Relaxed surfaces of ZnIn2SnP4 (I-4)

Miller indices refer to the conventional cell with roughly a = 5.8 Å, c = 11.6 Å. A slab's termination, or an adsorbate's site, needn't be the most stable one. Unless it was free, the lattice is the bulk crystal's, which may come from another functional.

A (102) slab (10 In, 20 P, 5 Sn and 5 Zn atoms), relaxed in r2SCAN with the first 8 atoms held:
40
Lattice="5.7827 0 0 0 16.3322 0 0 0 22.6974" pbc="T T F"
In 2.891 2.036 11.338
P 1.503 4.184 11.32
Zn 2.891 6.119 11.338
P 1.534 8.075 11.334
Sn 2.891 10.202 11.338
In 2.891 14.285 11.338
P 1.358 16.323 11.253
P 1.388 12.225 11.444
P 1.337 8.301 6.976
P 1.245 4.095 7.071
P 1.372 12.193 7.051
P 1.234 16.27 7.096
In 2.526 2 7.685
In 2.519 6.234 7.656
Zn 2.474 10.208 7.671
Sn 2.513 14.257 7.702
In 0.075 8.2 9.177
P 4.252 10.198 9.209
In 0.014 12.227 9.244
Zn 0.063 16.328 9.228
P 4.461 1.944 9.289
Sn 5.782 4.097 9.271
P 4.428 14.405 9.281
P 4.328 6.138 9.426
P 4.32 6.099 13.258
In 0.042 4.031 13.442
In 0.005 8.186 13.398
P 4.42 10.333 13.376
P 4.445 14.183 13.382
Sn 0.01 16.32 13.437
P 4.284 2.012 13.479
Zn 0.1 12.256 13.501
Zn 2.493 2.015 14.976
Sn 2.537 6.059 14.966
In 2.504 10.258 15.027
In 2.492 14.262 15.02
P 1.307 0.092 15.567
P 1.401 3.998 15.631
P 1.17 12.241 15.65
P 1.308 8.092 15.66

A (121) slab (10 In, 20 P, 5 Sn and 5 Zn atoms), relaxed in r2SCAN with the first 14 atoms held:
40
Lattice="7.0686 0 0 0.0275 10.8095 0 0 0 26.667" pbc="T T F"
Zn 2.365 4.634 11.296
P 3.593 9.256 11.727
Sn 1.196 8.495 11.927
P 2.367 2.438 12.217
In 7.069 1.547 12.558
P 1.253 6.124 12.785
In 5.9 5.408 13.188
P 6.979 9.988 13.502
Zn 4.731 9.269 13.819
P 5.931 3.081 14.25
Sn 3.534 2.32 14.45
P 4.732 7.072 14.74
In 2.365 6.181 15.081
P 3.619 10.758 15.308
P 4.454 4.717 7.301
P 3.919 6.864 7.576
In 2.581 3.107 8.028
P 2.479 0.635 8.197
In 1.614 6.972 8.567
Zn 0.423 0.243 9.125
P 1.043 4.64 9.268
Sn 5.715 3.956 9.432
P 0.073 8.703 9.627
In 4.737 7.686 9.965
P 5.895 1.541 10.224
In 3.462 0.748 10.576
P 4.574 5.411 11.084
In 1.178 10.084 15.687
P 2.224 3.818 16.025
Zn 7 3.188 16.424
P 1.101 7.705 16.689
Sn 5.761 6.876 17.068
P 0.036 0.957 17.286
In 4.832 10.714 17.668
In 3.88 3.512 17.935
P 6.097 4.623 18.096
Zn 2.606 8.258 18.301
P 4.794 8.416 18.809
Sn 1.658 0.056 19.029
P 3.65 1.498 19.395

A (110) slab (6 In, 12 P, 3 Sn and 3 Zn atoms), relaxed in r2SCAN with the first 8 atoms held:
24
Lattice="7.0686 0 0 -2.3379 6.6708 0 0 0 24.6872" pbc="T T F"
P 3.503 2.556 11.259
In 3.534 0 11.362
Sn -1.169 3.335 11.362
P -1.226 5.855 11.465
Zn 0 0 13.406
P -0.002 2.381 13.385
In 2.365 3.335 13.406
P 2.483 5.885 13.428
P -1.29 5.968 7.01
P 3.33 2.594 7.073
Sn 3.262 0.211 7.658
In 5.586 3.526 7.674
P 2.38 5.678 9.249
In 0.005 0.003 9.311
P 0.137 2.546 9.313
Zn 2.416 3.275 9.254
P -1.181 5.853 15.31
P 3.508 2.512 15.52
Sn 1.193 6.66 15.522
In -1.124 3.314 15.591
Zn 2.01 3.503 17.031
In 6.769 0.272 17.094
P 2.248 5.778 17.588
P -0.007 2.642 17.754

A (114) slab (10 In, 20 P, 5 Sn and 5 Zn atoms), relaxed in r2SCAN with the first 16 atoms held:
40
Lattice="8.178 0 0 4.089 10.0063 0 0 0 25.117" pbc="T T F"
Sn 2.045 3.332 10.815
In 6.134 3.332 10.815
P 6.236 5.888 10.853
P 10.12 5.852 10.878
P 4.067 9.214 11.882
In 4.089 6.664 11.993
Zn 8.178 6.664 11.993
P 8.2 9.046 12.001
P 2.147 2.546 13.209
P 6.031 2.51 13.235
In 6.134 9.997 13.171
Sn 10.223 9.997 13.171
P 8.156 5.872 14.239
Zn 4.089 3.322 14.349
In 8.178 3.322 14.349
P 4.111 5.704 14.357
P 4.131 5.924 7.006
P 8.129 6.138 6.979
In 8.176 4.012 8.011
Zn 4.085 4.026 8.091
P 10.313 9.349 8.212
P 6.023 9.272 8.331
Sn 6.054 6.813 8.414
In 10.303 6.855 8.384
Zn 4.034 9.704 9.494
In 8.21 9.734 9.479
P 4.057 2.397 9.611
P 8.209 2.24 9.674
Sn 6.202 6.578 15.59
P 10.261 9.106 15.598
In 10.147 6.465 15.669
P 6.05 9.134 15.655
Zn 8.129 0.112 16.249
In 4.088 0.294 16.344
P 3.911 2.757 16.714
P 8.265 2.327 16.755
In 6.197 3.595 17.326
P 7.019 5.915 17.981
P 9.226 5.875 18.01
Sn 1.833 3.341 18.403

A (211) slab (10 In, 20 P, 5 Sn and 5 Zn atoms), relaxed in r2SCAN with the first 15 atoms held:
40
Lattice="7.0686 0 0 -0.0275 10.8095 0 0 0 26.7166" pbc="T T F"
P 2.455 2.277 11.232
Sn 3.507 8.489 11.586
P 1.11 9.172 11.976
In 2.338 4.628 12.217
P 7.04 5.503 12.598
In 1.169 0.767 12.848
P 5.815 1.561 13.061
Zn 7.041 7.716 13.479
P 4.793 8.452 13.756
Sn 5.872 3.855 14.109
P 3.475 4.538 14.5
In 4.676 10.803 14.74
P 2.336 0.869 15.121
In 3.507 6.942 15.371
P 1.085 7.736 15.584
P 2.164 3.985 7.408
In 4.263 2.673 7.718
P 0.977 0.033 7.878
In 3.477 0 8.103
P 7.031 6.935 8.429
Zn 1.963 5.867 8.779
Sn 1.123 2.308 8.983
P 5.89 3.091 9.588
In 0.102 9.151 9.583
P 4.781 10.079 10.133
In 5.953 5.573 10.213
P 3.48 6.199 10.558
Zn 4.702 1.527 10.957
Zn 2.391 3.06 16.066
P 0.121 3.816 16.364
Sn 1.172 9.969 16.72
P 5.765 10.753 17.13
In 0.17 6.197 17.312
In 5.465 2.435 17.569
P 4.884 7.039 17.595
Zn 4.294 9.213 18.112
P 3.204 3.087 18.426
Sn 3.255 5.551 18.649
P 2.15 9.236 19.021
P 1.475 7.162 19.418

A (001) slab (12 In, 24 P, 6 Sn and 6 Zn atoms), relaxed in r2SCAN with the first 28 atoms held:
48
Lattice="8.178 0 0 0 8.178 0 0 0 31.6376" pbc="T T F"
P 0.022 1.942 11.557
P 4.067 2.147 11.557
P 4.111 6.031 11.557
P 8.156 6.236 11.557
Zn 0 0 12.936
In 4.089 0 12.936
In 0 4.089 12.936
Zn 4.089 4.089 12.936
P 6.236 0.022 14.315
P 2.147 4.111 14.315
P 6.031 4.067 14.315
P 1.942 8.156 14.315
In 2.045 2.045 15.819
Sn 6.134 2.045 15.819
Sn 2.045 6.134 15.819
In 6.134 6.134 15.819
P 4.111 1.942 17.323
P 8.156 2.147 17.323
P 0.022 6.031 17.323
P 4.067 6.236 17.323
In 0 0 18.702
Zn 4.089 0 18.702
Zn 0 4.089 18.702
In 4.089 4.089 18.702
P 2.147 0.022 20.081
P 1.942 4.067 20.081
P 6.236 4.111 20.081
P 6.031 8.156 20.081
In 0 0 6.479
Zn 4.089 0 8.222
P 1.114 4.089 8.502
P 7.064 4.089 8.502
P 1.915 0.063 8.55
P 6.263 8.115 8.55
In 6.208 2.106 10.028
Sn 1.96 2.159 10.043
Sn 6.218 6.019 10.043
In 1.97 6.072 10.028
Sn 2.109 2.018 21.586
In 6.068 2.01 21.612
In 2.11 6.168 21.612
Sn 6.069 6.16 21.586
P 0.055 1.726 23.14
P 8.123 6.452 23.14
P 4.04 1.881 23.212
P 4.138 6.297 23.212
Zn 4.089 4.089 23.318
In 0 4.089 23.389

A (312) slab (12 In, 24 P, 6 Sn and 6 Zn atoms), relaxed in r2SCAN with the first 16 atoms held:
48
Lattice="7.0686 0 0 -2.3929 15.6486 0 0 0 23.5726" pbc="T T F"
Zn 4.703 0.707 10.656
In 5.872 4.619 10.656
In -0.028 8.531 10.656
Sn 1.141 12.443 10.656
P 2.455 1.388 11.048
P 3.45 5.368 10.995
P 4.674 9.333 11.173
P -1.256 13.054 11.151
In 2.338 3.55 12.399
Sn 3.507 7.463 12.399
Zn 4.676 11.375 12.399
In -1.224 15.287 12.399
P 5.815 0.387 12.738
P 2.428 12.056 12.792
P -0.029 4.352 12.916
P 1.11 8.074 12.895
P 4.625 11.388 7.188
P -1.456 15.454 7.32
P 2.046 3.699 7.389
P 3.301 7.457 7.424
Sn 5.344 6.182 7.546
In 4.478 3.468 7.618
Zn -0.462 10.779 7.904
In 0.786 14.868 7.885
Zn 2.343 5.662 8.816
In 3.701 9.565 8.779
In 4.834 13.355 8.788
Sn 1.213 1.874 8.88
P 0.1 6.408 9.248
P 1.235 10.316 9.269
P 5.84 2.335 9.383
P 2.492 14.27 9.476
Sn 6.021 2.479 14.197
In 1.203 10.327 14.229
Zn -0.017 6.29 14.258
In 2.221 14.197 14.254
P -1.151 11.177 14.409
P 3.614 3.062 14.579
P 4.728 7.121 14.637
P -0.222 15.009 14.719
Zn 2.001 1.584 15.393
In 4.296 9.568 15.415
In 3.039 5.36 15.458
P 0.298 2.927 16.322
P 0.713 5.133 16.312
Sn -1.188 13.008 16.284
P 3.198 13.038 16.343
P 2.465 10.965 16.454

A (211) slab (10 In, 20 P, 5 Sn and 5 Zn atoms), relaxed in r2SCAN with the first 15 atoms held:
40
Lattice="7.0686 0 0 -0.0275 10.8095 0 0 0 26.7074" pbc="T T F"
P 5.841 2.997 11.345
In 7.041 9.263 11.586
P 4.674 10.137 11.967
In 5.872 5.402 12.217
P 3.45 6.195 12.43
Zn 4.703 1.541 12.848
P 2.455 2.277 13.125
Sn 3.507 8.489 13.479
P 1.11 9.172 13.869
In 2.338 4.628 14.109
P 7.04 5.503 14.49
In 1.169 0.767 14.74
P 5.815 1.561 14.954
Zn 7.041 7.716 15.371
P 4.793 8.452 15.648
In 1.385 4.76 7.145
P 5.745 4.684 7.224
P 4.644 0.738 7.745
Zn 6.629 0.328 8.574
P 3.253 7.658 8.602
Sn 5.415 6.559 8.725
In 4.763 2.994 8.969
P 2.409 3.939 9.445
In 3.662 10.006 9.562
P 1.253 0.038 10.004
Zn 2.371 6.18 10.289
P 0.069 6.924 10.543
Sn 1.181 2.389 10.966
Sn 5.883 3.837 16.054
P 3.488 4.59 16.444
In 4.682 10.767 16.697
P 2.28 0.891 17.078
In 3.678 6.991 17.359
P 1.276 7.76 17.396
Zn 1.942 3.189 17.506
P 6.919 3.751 18.358
Sn 0.905 9.992 18.447
In 6.763 6.256 18.607
P 5.503 9.941 19.096
P 4.959 7.829 19.472
